Relaxed structures: Fm-3m TiN(100) on P4/nmm LaOF(001)

2 cells of TiN(100) on 1 of LaOF(001), with [010] along [100]; the film is strained by −4.1% and −4.1% in the plane and +1.5% along its normal. The learned potential PET-MAD placed the film on the substrate, for up to three pairs of terminations. DFT then relaxed up to 6 Å on each side of the interface, with the rest of the substrate held and the rest of the film rigid, and the same atoms of each slab alone.

The interface (8 F, 8 La, 12 N, 8 O and 12 Ti atoms), relaxed in r2SCAN+rVV10:
48
Lattice="4.0587 0 0 0 4.0587 0 0 0 50.4" pbc="T T F"
F 0.025 4.056 7.526
La 4.057 2.022 8.882
O 2.029 2.029 10.037
O 4.058 0.001 10.277
La 2.024 4.058 11.416
F 0 0 13.077
F 2.029 2.029 13.077
La 0 2.029 14.721
O 0 0 15.975
O 2.029 2.029 15.975
La 2.029 0 17.23
F 0 0 18.874
F 2.029 2.029 18.874
La 0 2.029 20.518
O 0 0 21.773
O 2.029 2.029 21.773
La 2.029 0 23.027
F 0 0 24.671
F 2.029 2.029 24.671
La 0.026 2.029 26.322
O 2.039 2.029 27.51
O 0.048 0 27.634
La 2.132 0 28.821
F 3.199 2.029 29.921
N 3.1 4.058 31.92
N 1.08 2.029 31.996
Ti 3.11 2.029 32.001
Ti 1.067 4.058 32.171
N 3.109 2.029 34.114
N 1.076 4.058 34.128
Ti 1.08 2.029 34.235
Ti 3.105 4.058 34.206
Ti 3.11 2.029 36.276
Ti 1.081 4.058 36.28
N 1.08 2.029 36.366
N 3.11 4.058 36.357
Ti 3.11 0 38.492
Ti 1.081 2.029 38.492
N 3.111 2.028 38.461
N 1.081 4.057 38.461
N 1.079 2.026 40.619
Ti 3.107 2.026 40.598
Ti 1.078 4.056 40.598
N 3.108 4.056 40.619
Ti 1.08 2.027 42.639
Ti 3.109 4.056 42.639
N 3.109 2.029 42.87
N 1.08 4.058 42.87

The slab of P4/nmm LaOF(001) alone (8 F, 8 La and 8 O atoms), relaxed in r2SCAN+rVV10:
24
Lattice="4.0587 0 0 0 4.0587 0 0 0 35.84" pbc="T T F"
F 0.025 4.056 6.574
La 4.057 2.022 7.93
O 2.029 2.029 9.085
O 4.058 0.001 9.325
La 2.024 4.058 10.464
F 0 0 12.125
F 2.029 2.029 12.125
La 0 2.029 13.769
O 0 0 15.023
O 2.029 2.029 15.023
La 2.029 0 16.278
F 0 0 17.922
F 2.029 2.029 17.922
La 0 2.029 19.566
O 0 0 20.82
O 2.029 2.029 20.82
La 2.029 0 22.075
F 0 0 23.719
F 2.029 2.029 23.719
La 4.057 2.03 25.368
O 2.029 2.03 26.513
O 4.057 0.001 26.76
La 2.027 0 27.904
F 2.016 2.03 29.25

The strained slab of Fm-3m TiN(100) alone (12 N and 12 Ti atoms), relaxed in r2SCAN+rVV10:
24
Lattice="4.0587 0 0 0 4.0587 0 0 0 24" pbc="T T F"
N 3.159 0 6.54
N 1.13 2.03 6.54
Ti 1.13 0 6.72
Ti 3.159 2.03 6.72
N 1.13 0.001 8.738
N 3.159 2.03 8.738
Ti 3.159 0.001 8.803
Ti 1.13 2.03 8.803
Ti 1.13 0.001 10.889
N 3.159 0.001 10.945
N 1.13 2.03 10.945
Ti 3.159 2.03 10.889
N 1.131 0 13.059
Ti 3.159 0.001 13.09
Ti 1.13 2.03 13.09
N 3.16 2.03 13.059
N 1.128 2.028 15.217
Ti 3.156 2.028 15.197
Ti 1.127 4.057 15.197
N 3.158 4.057 15.217
Ti 1.129 2.028 17.238
Ti 3.158 4.058 17.238
N 1.129 0.001 17.469
N 3.159 2.03 17.469
